Relaxed point defects in Nb8W2Mo (C2/m)

Each is one defect in a periodic cell, named by the atoms that it adds and removes. Nearby atoms may have rearranged, and its site needn't be the most stable one. Unless it was free, the lattice is the bulk crystal's, which may come from another functional.

One interstitial H atom (HMo4Nb32W8), relaxed in r2SCAN with the lattice free:
45
Lattice="-7.1328 -0.0009 12.377 10.7005 4.6012 -18.5651 -27.7265 -0.0057 24.8092" pbc="T T T"
Nb -1.983 4.598 -5.037
Nb 1.934 2.306 -4.489
Nb -5.089 4.596 -1.682
Nb -1.151 2.306 -1.138
Nb -7.903 4.594 -1.106
Nb -3.991 2.299 -0.515
Mo 0.002 0.002 -0.005
Nb -5.553 4.593 1.155
Nb -1.633 2.305 1.699
Nb -8.353 4.542 1.721
W -4.337 2.3 2.253
W -11.087 4.583 2.297
Nb -7.062 2.284 2.805
Nb -3.219 0.006 3.388
Nb -8.648 4.581 4.511
Nb -4.732 2.304 5.035
Nb -11.467 4.587 5.074
Nb -7.559 2.297 5.67
Mo -3.563 0.003 6.183
Mo -10.282 2.295 6.203
Nb -6.29 0.003 6.711
H -12.271 1.764 8.359
W -7.888 2.306 8.448
W -14.649 4.593 8.492
Nb -10.576 2.316 9.016
Nb -6.789 0.002 9.577
Nb -13.562 2.297 9.653
W -9.503 -0.001 10.124
W -16.265 2.293 10.165
Nb -17.872 4.595 11.895
Mo -13.866 2.288 12.403
Nb -9.849 0.003 12.897
Nb -16.599 2.278 12.939
Nb -19.426 2.294 13.572
Nb -15.499 0.002 14.104
Nb -17.088 2.286 15.801
W -13.067 0.006 16.314
W -19.819 2.296 16.341
Nb -22.529 2.298 16.902
Nb -20.18 2.311 19.083
Nb -22.999 2.296 19.748
Nb -26.084 2.299 23.102
Nb -25.009 0.001 24.265
Nb -28.067 -0.004 27.596
Nb -31.636 -0.006 33.779

Cu in place of one Nb atom (CuMo6Nb47W12), relaxed in r2SCAN:
66
Lattice="-3.1691 6.9305 -6.1292 0 -13.8609 0 -19.7764 13.8609 -12.2261" pbc="T T T"
Mo -22.928 6.93 -18.338
Nb -21.761 9.237 -17.216
Nb -21.776 13.861 -17.207
Nb -21.761 18.485 -17.216
W -20.552 6.93 -16.12
W -20.552 11.538 -16.122
W -20.552 16.184 -16.122
Nb -19.43 4.636 -15.009
Nb -19.43 9.225 -15.009
Nb -19.439 13.861 -14.99
Nb -18.141 6.93 -13.957
Nb -18.123 2.318 -13.904
Nb -18.123 11.543 -13.904
Nb -17.064 4.638 -12.768
Nb -17.064 9.223 -12.768
Nb -17.018 13.861 -12.724
Mo -13.066 2.293 -12.231
Mo -19.771 4.636 -12.239
Mo -13.067 6.93 -12.243
Mo -19.771 9.225 -12.239
Mo -13.066 11.568 -12.231
Nb -15.758 2.286 -11.703
Nb -15.799 6.93 -11.728
Nb -15.758 11.575 -11.703
Nb -11.913 0 -11.11
Nb -11.899 4.611 -11.109
Nb -11.899 9.25 -11.109
Cu -14.678 0 -10.563
Nb -14.689 4.609 -10.549
Nb -14.689 9.252 -10.549
W -10.685 -2.308 -10.009
W -10.685 2.308 -10.009
W -10.675 6.93 -10.019
Nb -13.389 -2.289 -9.491
Nb -13.389 2.289 -9.491
Nb -13.383 6.93 -9.456
Nb -9.567 0 -8.895
Nb -9.558 4.63 -8.876
Nb -9.558 9.231 -8.876
W -12.289 0 -8.364
W -12.266 4.628 -8.332
W -12.266 9.233 -8.332
Nb -8.269 -2.315 -7.808
Nb -8.269 2.315 -7.808
Nb -8.268 6.93 -7.798
Nb -11.082 -2.318 -7.248
Nb -11.082 2.318 -7.248
Nb -11.051 6.93 -7.239
Nb -7.17 -4.629 -6.632
Nb -7.176 0 -6.644
Nb -7.17 4.629 -6.632
Nb -5.893 -6.93 -5.602
Nb -5.897 -2.309 -5.606
Nb -5.897 2.309 -5.606
Nb -4.799 -4.613 -4.435
Nb -4.803 0 -4.439
Nb -4.799 4.613 -4.435
Nb -3.53 -6.93 -3.359
Nb -3.499 -2.31 -3.354
Nb -3.499 2.31 -3.354
W -2.38 -9.232 -2.244
W -2.38 -4.629 -2.244
W -2.378 0 -2.229
Nb -1.162 -11.547 -1.126
Nb -1.169 -6.93 -1.147
Nb -1.162 -2.314 -1.126

Cu in place of one W atom (CuMo6Nb48W11), relaxed in r2SCAN:
66
Lattice="-3.1691 6.9305 -6.1292 0 -13.8609 0 -19.7764 13.8609 -12.2261" pbc="T T T"
Mo -22.926 6.93 -18.336
Nb -21.781 9.246 -17.217
Nb -21.782 13.861 -17.229
Nb -21.781 18.476 -17.217
Cu -20.567 6.93 -16.13
W -20.563 11.538 -16.12
W -20.563 16.184 -16.12
Nb -19.449 4.619 -14.995
Nb -19.449 9.242 -14.995
Nb -19.437 13.861 -14.992
Nb -18.141 2.296 -13.908
Nb -18.164 6.93 -13.939
Nb -18.141 11.565 -13.908
Nb -17.074 4.617 -12.765
Nb -17.074 9.244 -12.765
Nb -17.056 13.861 -12.763
Mo -13.059 2.303 -12.238
Mo -13.064 6.93 -12.243
Mo -13.059 11.558 -12.238
Nb -15.785 2.302 -11.709
Nb -15.781 6.93 -11.721
Nb -15.785 11.559 -11.709
Nb -11.867 0 -11.116
Nb -11.89 4.619 -11.112
Nb -11.89 9.242 -11.112
Nb -14.676 0 -10.554
Nb -14.695 4.608 -10.551
Nb -14.695 9.253 -10.551
W -10.671 -2.314 -10.008
W -10.671 2.314 -10.008
W -10.672 6.93 -10.007
Nb -13.403 -2.306 -9.48
Nb -13.403 2.306 -9.48
Nb -13.395 6.93 -9.493
Nb -9.558 0 -8.88
Nb -9.551 4.619 -8.882
Nb -9.551 9.242 -8.882
W -12.285 0 -8.363
W -12.275 4.631 -8.343
W -12.275 9.23 -8.343
Nb -8.257 -2.302 -7.809
Nb -8.257 2.302 -7.809
Nb -8.25 6.93 -7.803
Nb -11.066 -2.313 -7.251
Nb -11.066 2.313 -7.251
Nb -11.062 6.93 -7.237
Nb -7.159 -4.616 -6.635
Nb -7.157 0 -6.644
Nb -7.159 4.616 -6.635
Nb -5.878 -6.93 -5.593
Nb -5.889 -2.299 -5.605
Nb -5.889 2.299 -5.605
Nb -4.788 -4.624 -4.434
Nb -4.798 0 -4.419
Nb -4.788 4.624 -4.434
Nb -3.506 -6.93 -3.351
Nb -3.495 -2.319 -3.352
Nb -3.495 2.319 -3.352
W -2.378 -9.226 -2.238
W -2.378 -4.635 -2.238
W -2.379 0 -2.229
Nb -1.153 -11.546 -1.126
Nb -1.17 -6.93 -1.121
Nb -1.153 -2.314 -1.126
Mo -0.006 -9.23 -0.009
Mo -0.006 -4.631 -0.009

Cu in place of one Mo atom (CuMo5Nb48W12), relaxed in r2SCAN:
66
Lattice="-3.1691 6.9305 -6.1292 0 -13.8609 0 -19.7764 13.8609 -12.2261" pbc="T T T"
Nb -21.768 9.246 -17.219
Nb -21.775 13.861 -17.219
Nb -21.768 18.476 -17.219
W -20.573 6.93 -16.139
W -20.557 11.562 -16.114
W -20.557 16.16 -16.114
Nb -19.453 4.614 -15
Nb -19.453 9.247 -15
Nb -19.451 13.861 -15.016
Nb -18.159 2.288 -13.906
Nb -18.145 6.93 -13.922
Nb -18.159 11.573 -13.906
Nb -17.062 4.608 -12.758
Nb -17.062 9.253 -12.758
Nb -17.034 13.861 -12.758
Nb -15.787 2.309 -11.719
Nb -15.779 6.93 -11.735
Nb -15.787 11.552 -11.719
Nb -11.901 0 -11.111
Nb -11.885 4.621 -11.11
Nb -11.885 9.24 -11.11
Nb -14.694 0 -10.558
Nb -14.687 4.632 -10.538
Nb -14.687 9.229 -10.538
W -10.668 -2.303 -10.013
W -10.668 2.303 -10.013
W -10.669 6.93 -10.004
Nb -13.395 -2.316 -9.473
Nb -13.395 2.316 -9.473
Nb -13.398 6.93 -9.467
Nb -9.548 0 -8.889
Nb -9.55 4.614 -8.882
Nb -9.55 9.247 -8.882
W -12.277 0 -8.351
W -12.277 4.628 -8.342
W -12.277 9.233 -8.342
Nb -8.259 -2.298 -7.818
Nb -8.259 2.298 -7.818
Nb -8.251 6.93 -7.797
Nb -11.06 -2.309 -7.246
Nb -11.06 2.309 -7.246
Nb -11.045 6.93 -7.244
Nb -7.158 -4.621 -6.636
Nb -7.166 0 -6.62
Nb -7.158 4.621 -6.636
Mo -9.888 -4.613 -6.113
Mo -9.888 0 -6.113
Mo -9.888 4.613 -6.113
Nb -5.912 -6.93 -5.597
Nb -5.884 -2.323 -5.597
Nb -5.884 2.323 -5.597
Nb -4.786 -4.643 -4.45
Nb -4.8 0 -4.433
Nb -4.786 4.643 -4.45
Nb -3.493 -2.316 -3.355
Nb -3.493 2.316 -3.355
Nb -3.494 -6.93 -3.339
W -2.389 -9.23 -2.241
W -2.389 -4.631 -2.241
W -2.372 0 -2.217
Nb -1.178 -11.545 -1.137
Nb -1.171 -6.93 -1.136
Nb -1.178 -2.316 -1.137
Mo 0 -9.254 0
Mo 0 -4.607 0
Cu 0 0 0
